Relaxed structures from a DFT study of an N dangling bond (backed by three Ga) near the interface of Al2SiO5 on GaN(0001)

They can include metastable forms and reference structures, such as a clean host or a free molecule. Learned potentials proposed many of the starting structures, and made any amorphous part.

A periodic cell (Al30Ga75H3N75O76Si15, charge +1), relaxed in r2SCAN:
274
Lattice="11.4785 0 0 -0.4415 11.47 0 0.5053 -0.5656 23.5528" pbc="T T T"
N 7.271 8.586 0.003
N 1.036 10.136 0.038
N 3.612 0.921 0.051
N 0.493 1.667 0.062
N 2.723 3.961 0.106
N 10.325 7.838 0.052
N 9.416 10.867 0.068
N 8.097 5.531 0.192
N 4.982 6.282 0.342
Ga 8.499 0.73 0.488
Ga 5.415 1.471 0.508
Ga 7.594 3.742 0.531
Ga 9.88 5.991 0.599
Ga 6.791 6.815 0.61
Ga 3.621 7.577 0.579
Ga 5.913 9.836 0.568
Ga 2.839 10.576 0.625
Ga 2.263 2.186 0.708
Ga 10.709 3.005 0.654
Ga 4.506 4.462 0.673
Ga 1.451 5.298 0.656
Ga 0.612 8.335 0.67
Ga 8.97 9.074 0.701
Ga -0.301 11.379 0.716
N 8.497 0.681 2.472
N 5.419 1.43 2.489
N 7.612 3.719 2.535
N 5.878 9.874 2.528
N 2.309 2.185 2.629
N 10.712 2.976 2.598
N 4.519 4.476 2.627
N 1.452 5.292 2.601
N 9.859 6.039 2.582
N 6.743 6.804 2.613
N 3.63 7.574 2.572
N 0.583 8.334 2.597
N 8.969 9.093 2.621
N 2.78 10.615 2.573
N -0.322 11.371 2.633
Ga 6.745 0.183 3.175
Ga 3.665 0.923 3.214
Ga 8.935 2.455 3.178
Ga 5.86 3.204 3.189
Ga 2.75 3.982 3.235
Ga 11.164 4.76 3.225
Ga 8.081 5.502 3.172
Ga 4.957 6.283 3.192
Ga 10.294 7.815 3.236
Ga 7.187 8.603 3.211
Ga 4.11 9.353 3.2
Ga 9.373 10.891 3.22
Ga 0.543 1.691 3.259
Ga 1.89 7.059 3.257
Ga 1.024 10.113 3.251
N 6.737 0.175 5.134
N 8.939 2.456 5.134
N 5.849 3.222 5.142
N 8.061 5.521 5.139
N 4.961 6.289 5.147
N 3.646 0.927 5.167
N 0.55 1.689 5.201
N 2.751 3.983 5.18
N 11.157 4.755 5.168
N 1.882 7.06 5.194
N 10.283 7.827 5.181
N 7.173 8.587 5.158
N 4.09 9.35 5.156
N 1.003 10.118 5.193
N 9.379 10.883 5.167
Ga 11.585 -0.096 5.838
Ga 8.498 0.683 5.799
Ga 5.407 1.443 5.791
Ga 2.321 2.199 5.827
Ga 10.7 2.972 5.795
Ga 7.615 3.731 5.772
Ga 4.523 4.504 5.784
Ga 1.441 5.27 5.813
Ga 9.83 6.035 5.782
Ga 6.725 6.794 5.778
Ga 3.657 7.568 5.812
Ga 0.567 8.341 5.84
Ga 8.942 9.095 5.803
Ga 5.847 9.863 5.801
Ga 2.768 10.616 5.835
N 8.503 0.682 7.746
N 5.39 1.454 7.734
N 10.702 2.972 7.742
N 7.608 3.73 7.723
N 4.509 4.508 7.732
N 9.835 6.036 7.723
N 6.711 6.797 7.726
N 11.572 -0.102 7.799
N 2.31 2.197 7.789
N 1.44 5.275 7.754
N 3.649 7.563 7.753
N 0.571 8.355 7.788
N 8.935 9.089 7.753
N 5.834 9.863 7.752
N 2.754 10.61 7.795
Ga 8.056 5.53 8.315
Ga 6.725 0.191 8.357
Ga 3.647 0.919 8.418
Ga 0.526 1.69 8.401
Ga 8.941 2.469 8.379
Ga 5.828 3.242 8.364
Ga 2.755 4 8.396
Ga 11.153 4.755 8.363
Ga 4.948 6.279 8.406
Ga 1.892 7.058 8.402
Ga 10.278 7.82 8.373
Ga 7.161 8.578 8.377
Ga 4.077 9.326 8.442
Ga 9.353 10.864 8.43
Ga 0.994 10.133 8.483
N 8.068 5.544 10.24
N 6.712 0.22 10.28
N 8.945 2.486 10.337
N 5.812 3.259 10.307
N 11.162 4.75 10.309
N 1.892 7.057 10.334
N 10.304 7.809 10.31
N 7.145 8.568 10.319
N 3.638 0.914 10.384
N 0.5 1.685 10.363
N 2.736 4.001 10.359
N 4.934 6.26 10.36
N 4.07 9.301 10.394
N 9.306 10.853 10.403
N 0.976 10.164 10.498
Ga 5.403 1.462 10.942
Ga 2.284 2.201 10.886
Ga 7.594 3.788 10.853
Ga 9.826 6.034 10.856
Ga 6.712 6.775 10.893
Ga 5.844 9.883 10.922
Ga 8.442 0.71 10.97
Ga 10.695 3 10.975
Ga 4.498 4.505 11.032
Ga 1.429 5.297 10.954
Ga 0.577 8.319 10.963
Ga 8.913 9.018 11.018
Ga 11.48 -0.072 11.053
Ga 3.637 7.523 11.12
Ga 2.811 10.595 11.119
H 9.052 8.692 12.503
O 5.974 10.351 12.636
O 2.226 2.075 12.75
O 7.556 3.823 12.7
O 9.775 5.665 12.701
O 6.813 6.398 12.679
O 8.342 1.074 12.838
O 5.449 1.812 12.803
O 1.161 5.467 12.845
O 0.925 8.186 12.789
O 11.066 0.357 12.902
O 11.093 3.148 12.88
O 4.149 4.162 12.888
O 3.542 7.091 12.898
O 3.277 10.492 12.893
Al 7.108 2.255 13.413
Al 0.599 1.761 13.502
Al 11.131 4.825 13.473
Al 8.17 5.432 13.495
Al 3.859 2.245 13.59
Al 2.104 6.689 13.774
Al 9.489 0.164 13.898
O 8.104 10.082 14.036
Si 6.418 10.07 14.123
Si 0.516 8.843 14.217
Al 6.333 7.042 14.285
Si 4.24 4.781 14.413
O 1.302 10.234 14.448
Si 2.838 10.828 14.388
O 10.462 8.925 14.534
O 8.112 7.042 14.604
O 5.902 8.64 14.643
O 3.453 0.928 14.687
O 5.51 5.616 14.846
O 8.682 4.481 14.881
Al 8.8 8.636 14.883
O 2.885 5.498 15.042
O 7.124 2.337 15.091
O 4.072 3.269 15.11
O 1.113 7.554 15.108
O 6.452 -0.305 15.207
O 0.745 1.67 15.173
O 11.162 5.225 15.248
O 9.698 0.705 15.494
O 3.508 10.282 15.842
Si 9.728 4.733 16.002
Al 11.531 6.742 16.448
O 8.528 9.183 16.469
Al 0.976 0.769 16.564
Si 6.644 2.415 16.571
Al 5.539 -0.341 16.659
Al 3.533 2.359 16.663
O 5.259 1.519 16.841
O 10.055 3.334 16.807
O 1.713 3.48 16.856
Al 2.704 5.009 16.874
O 9.682 6.094 16.933
O 0.685 10.526 16.886
Al 9.442 1.356 17.023
O 6.535 3.886 17.169
O 2.613 0.944 17.282
O 1.433 6.159 17.409
Al 2.578 10.615 17.377
O 3.861 6.578 17.475
O 6.739 6.815 17.534
O 11.096 8.108 17.468
O 7.74 1.648 17.585
Al 11.672 3.227 17.633
O 3.902 3.842 17.71
O 11.268 1.386 17.88
Si 8.11 9.707 17.886
O 6.508 10.192 17.871
Si 0.338 9.391 18.012
O 9.359 -0.294 18.231
Al 8.432 6.758 18.165
Si 5.305 6.89 18.219
O 1.984 9.025 18.189
O 4.135 10.785 18.209
Al 2.437 7.3 18.385
Al 5.454 4.016 18.5
O 8.381 8.428 18.871
O 11.311 4.193 19.029
O 4.888 8.198 19.081
Al 5.299 9.896 19.137
O 11.215 10.194 19.245
Al 10.72 0.158 19.271
O 8.791 5.351 19.271
O 5.373 5.61 19.31
O 9.208 2.617 19.438
Al 7.556 1.911 19.455
Si 9.802 4.167 19.632
O 6.138 2.927 19.679
O 2.232 6.93 20.014
O 7.38 0.325 20.204
O 10.688 0.947 20.907
O 5.468 10.001 20.943
Al 5.606 6.016 21.018
O 10.235 3.885 21.247
O 1.755 -0.357 21.302
O 1.444 2.579 21.323
O 2.437 4.706 21.322
O 9.489 7.269 21.266
O 6.393 7.531 21.258
O 3.002 9.117 21.344
O 7.708 2.423 21.38
O 0.326 8.63 21.433
O 8.127 9.808 21.356
Al 9.467 2.246 21.533
O 4.594 2.381 21.465
O 0.463 6.055 21.485
Si 2.43 6.338 21.497
Si 6.866 10.786 21.458
Si 6.143 2.97 21.599
Al 0.537 4.229 21.611
O 4.101 6.718 21.581
Al 8.01 8.091 21.639
Al 4.638 8.501 21.634
O 6.158 4.586 21.703
Al 0.834 1.003 21.756
Al 3.099 3.157 21.811
Si 1.572 9.617 21.815
Si 10.958 7.312 21.856
H 4.072 0.383 22.583
H 9.917 10.229 22.601
N 7.217 -0.358 23.237
N 9.495 1.94 23.423
N 2.355 6.528 23.393
N 6.307 2.686 23.475
N 11.732 4.175 23.527
N 4.673 8.764 23.526

A periodic cell (Al30Ga75H3N75O76Si15, charge +2, net moment 1 μB), relaxed in r2SCAN:
274
Lattice="11.4785 0 0 -0.4415 11.47 0 0.5053 -0.5656 23.5528" pbc="T T T"
N 3.607 0.922 0.046
N 10.323 7.841 0.049
N 1.033 10.137 0.036
N 0.489 1.666 0.059
N 2.717 3.956 0.099
N 9.416 10.864 0.067
N 8.096 5.525 0.239
N 4.966 6.277 0.361
Ga 8.499 0.723 0.484
Ga 5.409 1.463 0.501
Ga 7.577 3.691 0.532
Ga 10.708 3.004 0.649
Ga 1.454 5.298 0.65
Ga 9.925 6.005 0.606
Ga 6.77 6.854 0.64
Ga 3.6 7.592 0.577
Ga 5.912 9.842 0.565
Ga 2.836 10.577 0.619
Ga 2.257 2.184 0.703
Ga 4.495 4.438 0.672
Ga 0.611 8.341 0.666
Ga 8.967 9.076 0.7
Ga -0.303 11.38 0.712
N 8.496 0.685 2.472
N 5.418 1.432 2.487
N 7.612 3.73 2.521
N 5.879 9.874 2.528
N 2.308 2.188 2.627
N 10.71 2.979 2.595
N 4.518 4.479 2.62
N 1.45 5.295 2.598
N 9.851 6.039 2.572
N 6.75 6.815 2.605
N 3.629 7.574 2.564
N 0.581 8.334 2.596
N 8.967 9.096 2.621
N 2.779 10.616 2.571
N -0.323 11.374 2.632
Ga 6.743 0.183 3.172
Ga 3.665 0.924 3.21
Ga 8.933 2.461 3.174
Ga 5.857 3.208 3.185
Ga 2.752 3.985 3.232
Ga 11.163 4.762 3.222
Ga 8.07 5.514 3.185
Ga 4.963 6.287 3.189
Ga 10.292 7.819 3.234
Ga 7.186 8.599 3.221
Ga 4.11 9.351 3.195
Ga 1.023 10.115 3.248
Ga 9.372 10.894 3.218
Ga 0.543 1.694 3.255
Ga 1.894 7.062 3.254
N 6.736 0.178 5.134
N 8.937 2.461 5.131
N 5.848 3.224 5.139
N 8.061 5.522 5.145
N 4.959 6.292 5.144
N 3.644 0.929 5.166
N 0.548 1.692 5.2
N 2.748 3.986 5.18
N 11.154 4.759 5.167
N 1.88 7.063 5.195
N 10.28 7.829 5.181
N 7.173 8.594 5.167
N 4.089 9.353 5.154
N 1.002 10.12 5.193
N 9.378 10.887 5.167
Ga 11.583 -0.091 5.835
Ga 8.495 0.689 5.795
Ga 5.405 1.449 5.789
Ga 2.319 2.203 5.826
Ga 10.697 2.975 5.793
Ga 7.612 3.734 5.774
Ga 4.521 4.508 5.781
Ga 1.438 5.273 5.812
Ga 9.826 6.039 5.785
Ga 6.721 6.801 5.777
Ga 3.655 7.571 5.809
Ga 0.564 8.345 5.84
Ga 8.938 9.101 5.804
Ga 5.844 9.869 5.801
Ga 2.767 10.618 5.832
N 8.503 0.685 7.743
N 5.39 1.455 7.733
N 10.702 2.974 7.74
N 7.608 3.731 7.724
N 4.509 4.509 7.73
N 9.836 6.038 7.727
N 6.711 6.798 7.728
N 11.575 -0.101 7.798
N 2.31 2.198 7.788
N 1.44 5.275 7.754
N 3.649 7.564 7.751
N 0.571 8.356 7.791
N 8.937 9.09 7.757
N 5.835 9.865 7.753
N 2.755 10.611 7.794
Ga 8.057 5.529 8.319
Ga 6.726 0.192 8.358
Ga 3.648 0.918 8.42
Ga 0.528 1.692 8.402
Ga 8.943 2.469 8.381
Ga 5.829 3.242 8.367
Ga 2.757 3.999 8.398
Ga 11.156 4.754 8.367
Ga 4.949 6.277 8.408
Ga 1.894 7.056 8.404
Ga 10.279 7.821 8.378
Ga 7.162 8.579 8.376
Ga 4.078 9.325 8.443
Ga 9.356 10.868 8.428
Ga 0.997 10.134 8.486
N 8.069 5.544 10.241
N 6.713 0.221 10.28
N 8.946 2.487 10.337
N 5.812 3.261 10.308
N 11.163 4.75 10.31
N 1.892 7.056 10.333
N 10.308 7.806 10.319
N 7.149 8.568 10.32
N 3.639 0.914 10.384
N 0.501 1.686 10.361
N 2.736 4.002 10.36
N 4.935 6.26 10.361
N 4.071 9.299 10.394
N 9.309 10.855 10.398
N 0.979 10.165 10.497
Ga 5.402 1.464 10.946
Ga 2.283 2.203 10.89
Ga 7.592 3.789 10.859
Ga 9.826 6.031 10.865
Ga 6.712 6.775 10.902
Ga 5.841 9.886 10.922
Ga 8.442 0.713 10.972
Ga 10.695 3.001 10.982
Ga 4.496 4.506 11.041
Ga 1.428 5.298 10.963
Ga 0.581 8.322 10.971
Ga 8.911 9.03 11.011
Ga 11.482 -0.07 11.055
Ga 3.635 7.525 11.126
Ga 2.811 10.598 11.126
H 9.071 8.711 12.502
O 5.985 10.341 12.636
O 2.226 2.072 12.75
O 7.556 3.819 12.702
O 9.776 5.66 12.703
O 6.816 6.395 12.682
O 8.345 1.068 12.838
O 5.451 1.806 12.804
O 1.16 5.464 12.847
O 0.927 8.184 12.788
O 11.068 0.355 12.899
O 11.094 3.145 12.88
O 4.15 4.157 12.89
O 3.54 7.086 12.898
O 3.289 10.491 12.894
Al 7.111 2.25 13.416
Al 0.6 1.758 13.503
Al 11.131 4.821 13.482
Al 8.172 5.425 13.502
Al 3.86 2.24 13.593
Al 2.107 6.679 13.783
Al 9.493 0.16 13.897
O 8.109 10.072 14.034
Si 6.42 10.06 14.129
Si 0.518 8.838 14.217
Al 6.336 7.035 14.293
Si 4.243 4.773 14.418
O 1.305 10.229 14.442
Si 2.841 10.822 14.39
O 10.462 8.923 14.525
O 8.116 7.035 14.606
O 5.901 8.633 14.646
O 3.447 0.924 14.686
O 5.514 5.608 14.847
O 8.694 4.47 14.881
Al 8.807 8.627 14.894
O 2.886 5.489 15.043
O 7.136 2.327 15.093
O 4.075 3.26 15.111
O 1.115 7.55 15.107
O 6.457 -0.311 15.208
O 0.732 1.662 15.175
O 11.165 5.221 15.253
O 9.703 0.701 15.494
O 3.512 10.278 15.841
Si 9.732 4.729 16.008
Al 11.532 6.739 16.451
O 8.522 9.183 16.471
Al 0.983 0.776 16.575
Si 6.653 2.411 16.571
Al 5.544 -0.345 16.663
Al 3.546 2.352 16.668
O 5.268 1.514 16.841
O 10.06 3.335 16.823
O 1.704 3.475 16.863
Al 2.699 5.002 16.877
O 9.681 6.092 16.935
O 0.688 10.53 16.883
Al 9.449 1.354 17.029
O 6.537 3.884 17.162
O 2.62 0.943 17.283
O 1.43 6.154 17.413
Al 2.579 10.611 17.375
O 3.858 6.575 17.466
O 6.738 6.819 17.523
O 11.092 8.111 17.457
O 7.747 1.65 17.589
Al 11.672 3.229 17.658
O 3.901 3.838 17.707
O 11.269 1.385 17.887
Si 8.109 9.707 17.891
O 6.508 10.194 17.876
Si 0.339 9.391 18.006
O 9.361 -0.297 18.23
Al 8.429 6.757 18.162
Si 5.302 6.889 18.206
O 1.983 9.022 18.183
O 4.135 10.782 18.208
Al 2.438 7.298 18.382
Al 5.454 4.014 18.492
O 8.378 8.426 18.875
O 11.314 4.191 19.062
O 4.885 8.192 19.078
Al 5.294 9.888 19.135
O 11.218 10.188 19.243
Al 10.722 0.15 19.274
O 8.784 5.352 19.272
O 5.374 5.608 19.295
O 9.213 2.618 19.448
Al 7.558 1.917 19.457
Si 9.794 4.172 19.644
O 6.142 2.936 19.678
O 2.236 6.932 20.012
O 7.397 0.338 20.215
O 10.688 0.943 20.908
O 5.473 10.001 20.938
Al 5.607 6.014 20.996
O 1.76 -0.355 21.3
O 1.436 2.58 21.317
O 10.214 3.898 21.266
O 2.431 4.708 21.319
O 9.481 7.252 21.274
O 6.391 7.529 21.255
O 3.002 9.111 21.346
O 7.708 2.446 21.384
O 0.318 8.636 21.432
O 8.132 9.81 21.356
Al 9.464 2.24 21.521
O 4.592 2.394 21.457
O 0.458 6.058 21.482
Si 2.434 6.339 21.492
Si 6.87 10.787 21.455
Si 6.139 2.988 21.586
Al 0.533 4.233 21.591
O 4.107 6.71 21.59
Al 8.007 8.095 21.625
Al 4.641 8.498 21.629
O 6.154 4.603 21.726
Al 0.834 1.002 21.751
Al 3.092 3.159 21.802
Si 10.957 7.314 21.849
Si 1.572 9.617 21.81
H 4.066 0.383 22.578
H 9.916 10.227 22.599
N 7.217 -0.361 23.237
N 9.493 1.936 23.418
N 2.347 6.529 23.389
N 6.299 2.678 23.468
N 11.734 4.174 23.52
N 7.775 8.022 23.548
N 4.673 8.767 23.523

A periodic cell (Al30Ga75H3N75O76Si15, net moment 1 μB), relaxed in r2SCAN:
274
Lattice="11.4785 0 0 -0.4415 11.47 0 0.5053 -0.5656 23.5528" pbc="T T T"
N 7.277 8.582 0.013
N 1.041 10.133 0.043
N 3.618 0.917 0.066
N 0.496 1.665 0.069
N 2.728 3.956 0.106
N 8.099 5.53 0.089
N 10.327 7.837 0.051
N 9.42 10.866 0.077
N 4.989 6.281 0.373
Ga 8.502 0.734 0.496
Ga 5.425 1.466 0.519
Ga 7.604 3.791 0.526
Ga 9.832 5.974 0.585
Ga 6.845 6.782 0.621
Ga 3.616 7.582 0.592
Ga 5.925 9.824 0.582
Ga 2.842 10.575 0.635
Ga 2.267 2.184 0.713
Ga 10.706 3.005 0.659
Ga 4.512 4.445 0.676
Ga 1.451 5.293 0.662
Ga 0.607 8.327 0.673
Ga 8.973 9.069 0.709
Ga -0.299 11.377 0.72
N 8.5 0.679 2.481
N 5.422 1.427 2.5
N 7.612 3.713 2.54
N 5.881 9.873 2.54
N 2.312 2.185 2.637
N 10.713 2.975 2.604
N 4.525 4.474 2.627
N 1.458 5.29 2.607
N 9.867 6.039 2.584
N 6.745 6.817 2.617
N 3.631 7.572 2.574
N 0.586 8.333 2.602
N 8.972 9.092 2.63
N 2.782 10.613 2.583
N -0.318 11.371 2.639
Ga 6.749 0.18 3.181
Ga 3.669 0.923 3.218
Ga 8.928 2.463 3.181
Ga 5.869 3.207 3.193
Ga 2.761 3.985 3.237
Ga 11.161 4.767 3.224
Ga 8.075 5.511 3.152
Ga 4.976 6.286 3.191
Ga 10.294 7.805 3.237
Ga 7.187 8.586 3.223
Ga 4.114 9.346 3.205
Ga 9.374 10.887 3.223
Ga 0.544 1.694 3.261
Ga 1.897 7.059 3.259
Ga 1.025 10.11 3.254
N 6.74 0.175 5.144
N 8.943 2.454 5.143
N 8.065 5.518 5.139
N 3.648 0.926 5.175
N 0.553 1.687 5.207
N 5.849 3.219 5.151
N 2.753 3.982 5.187
N 11.161 4.753 5.175
N 4.96 6.288 5.153
N 1.883 7.06 5.2
N 10.285 7.828 5.189
N 7.177 8.594 5.175
N 4.093 9.35 5.163
N 1.006 10.117 5.199
N 9.382 10.884 5.174
Ga 11.587 -0.096 5.838
Ga 8.501 0.684 5.801
Ga 5.411 1.446 5.793
Ga 2.324 2.2 5.826
Ga 10.702 2.972 5.794
Ga 7.618 3.735 5.767
Ga 4.527 4.505 5.782
Ga 1.442 5.269 5.812
Ga 9.828 6.032 5.776
Ga 6.73 6.793 5.769
Ga 3.66 7.565 5.811
Ga 0.567 8.339 5.84
Ga 8.943 9.095 5.806
Ga 5.851 9.863 5.806
Ga 2.772 10.614 5.835
N 5.391 1.453 7.741
N 10.705 2.972 7.747
N 7.611 3.73 7.727
N 4.51 4.508 7.736
N 9.837 6.036 7.725
N 6.713 6.797 7.727
N 11.574 -0.102 7.805
N 8.504 0.682 7.752
N 2.311 2.197 7.794
N 1.442 5.276 7.758
N 3.651 7.565 7.757
N 0.574 8.356 7.793
N 8.938 9.09 7.762
N 5.835 9.865 7.761
N 2.755 10.611 7.8
Ga 8.057 5.531 8.309
Ga 6.726 0.191 8.359
Ga 3.648 0.919 8.418
Ga 0.528 1.691 8.4
Ga 8.942 2.47 8.376
Ga 5.831 3.243 8.36
Ga 2.758 4.001 8.393
Ga 11.155 4.757 8.359
Ga 4.952 6.28 8.4
Ga 1.895 7.059 8.4
Ga 10.28 7.82 8.371
Ga 7.163 8.578 8.375
Ga 4.078 9.327 8.442
Ga 9.355 10.863 8.432
Ga 0.995 10.133 8.482
N 8.069 5.546 10.239
N 6.714 0.222 10.284
N 8.947 2.487 10.339
N 5.813 3.26 10.308
N 11.164 4.751 10.31
N 1.893 7.059 10.335
N 10.307 7.809 10.312
N 7.145 8.57 10.322
N 3.638 0.916 10.387
N 0.501 1.685 10.367
N 2.737 4.002 10.36
N 4.934 6.262 10.36
N 4.071 9.303 10.398
N 9.307 10.854 10.409
N 0.977 10.166 10.502
Ga 7.595 3.789 10.848
Ga 5.404 1.464 10.941
Ga 2.285 2.203 10.885
Ga 1.43 5.299 10.949
Ga 9.827 6.035 10.851
Ga 6.712 6.777 10.889
Ga 5.845 9.885 10.921
Ga 8.443 0.713 10.97
Ga 10.696 3.001 10.972
Ga 4.499 4.506 11.026
Ga 0.578 8.32 10.962
Ga 8.914 9.017 11.019
Ga 11.48 -0.071 11.053
Ga 3.638 7.525 11.117
Ga 2.812 10.597 11.118
H 9.053 8.684 12.503
O 5.96 10.355 12.638
O 7.554 3.828 12.697
O 9.775 5.667 12.698
O 6.81 6.402 12.678
O 8.339 1.082 12.841
O 5.446 1.816 12.804
O 2.224 2.08 12.751
O 1.161 5.47 12.842
O 0.926 8.188 12.791
O 11.062 0.361 12.904
O 11.091 3.151 12.882
O 4.149 4.167 12.885
O 3.54 7.097 12.899
O 3.273 10.501 12.896
Al 7.104 2.262 13.412
Al 0.596 1.763 13.502
Al 11.132 4.829 13.468
Al 8.168 5.438 13.487
Al 3.858 2.251 13.589
Al 2.099 6.695 13.77
Al 9.484 0.172 13.9
O 8.098 10.09 14.024
Si 6.413 10.075 14.122
Si 0.513 8.847 14.218
Al 6.334 7.046 14.284
Si 4.236 4.787 14.408
O 1.299 10.238 14.448
Si 2.835 10.834 14.39
O 10.459 8.938 14.53
O 8.113 7.052 14.598
O 5.9 8.643 14.642
O 3.448 0.935 14.689
O 5.505 5.623 14.844
O 8.666 4.493 14.879
Al 8.797 8.648 14.875
O 2.881 5.503 15.035
O 7.113 2.341 15.09
O 4.069 3.275 15.107
O 1.105 7.555 15.109
O 6.448 -0.305 15.211
O 0.739 1.659 15.172
O 11.157 5.223 15.242
O 9.688 0.707 15.498
O 3.504 10.286 15.843
Si 9.721 4.732 15.993
Al 11.526 6.738 16.454
O 8.518 9.213 16.452
Al 0.965 0.757 16.563
Si 6.633 2.414 16.571
Al 5.538 -0.336 16.667
Al 3.517 2.36 16.657
O 5.245 1.519 16.833
O 10.049 3.323 16.776
O 1.714 3.479 16.828
Al 2.703 5.011 16.868
O 9.681 6.092 16.927
O 0.683 10.516 16.883
Al 9.429 1.359 17.031
O 6.519 3.887 17.164
O 2.603 0.94 17.28
O 1.436 6.162 17.404
Al 2.574 10.613 17.38
O 3.862 6.573 17.459
O 6.745 6.814 17.515
O 11.091 8.106 17.47
O 7.722 1.642 17.582
Al 11.668 3.221 17.599
O 3.889 3.84 17.709
O 11.267 1.385 17.871
Si 8.109 9.715 17.879
O 6.505 10.201 17.878
Si 0.333 9.388 18.017
O 9.356 -0.289 18.23
Al 8.434 6.753 18.168
Si 5.31 6.884 18.198
O 1.98 9.022 18.192
O 4.131 10.783 18.211
Al 2.445 7.297 18.387
Al 5.441 4.006 18.502
O 8.386 8.429 18.847
O 11.301 4.211 18.969
O 4.888 8.194 19.054
Al 5.294 9.887 19.138
O 11.209 10.2 19.241
Al 10.712 0.166 19.279
O 8.791 5.346 19.265
O 5.38 5.61 19.29
O 9.209 2.618 19.395
Al 7.553 1.925 19.469
Si 9.812 4.16 19.611
O 6.105 2.9 19.664
O 2.24 6.922 20.012
O 7.415 0.341 20.235
O 10.684 0.956 20.908
O 5.482 9.996 20.937
Al 5.592 6.015 21.001
O 10.271 3.863 21.21
O 9.505 7.285 21.247
O 1.742 -0.36 21.305
O 1.454 2.575 21.325
O 2.453 4.701 21.325
O 6.402 7.516 21.253
O 3.014 9.137 21.34
O 7.709 2.486 21.353
O 0.347 8.618 21.429
O 8.131 9.788 21.354
O 4.584 2.307 21.471
O 0.473 6.049 21.487
Si 2.433 6.333 21.5
Si 6.882 10.778 21.467
Al 9.461 2.261 21.555
Si 6.116 2.953 21.618
Al 0.549 4.223 21.635
O 4.101 6.735 21.584
O 5.989 4.557 21.715
Al 8.017 8.073 21.664
Al 4.641 8.508 21.652
Al 0.832 1.006 21.764
Al 3.115 3.146 21.813
Si 1.579 9.618 21.821
Si 10.965 7.308 21.86
H 4.083 0.39 22.598
H 9.917 10.226 22.61
N 7.224 -0.367 23.243
N 9.493 1.937 23.427
N 2.358 6.525 23.394
N 6.312 2.671 23.472
N 11.733 4.172 23.535
N 4.678 8.766 23.535
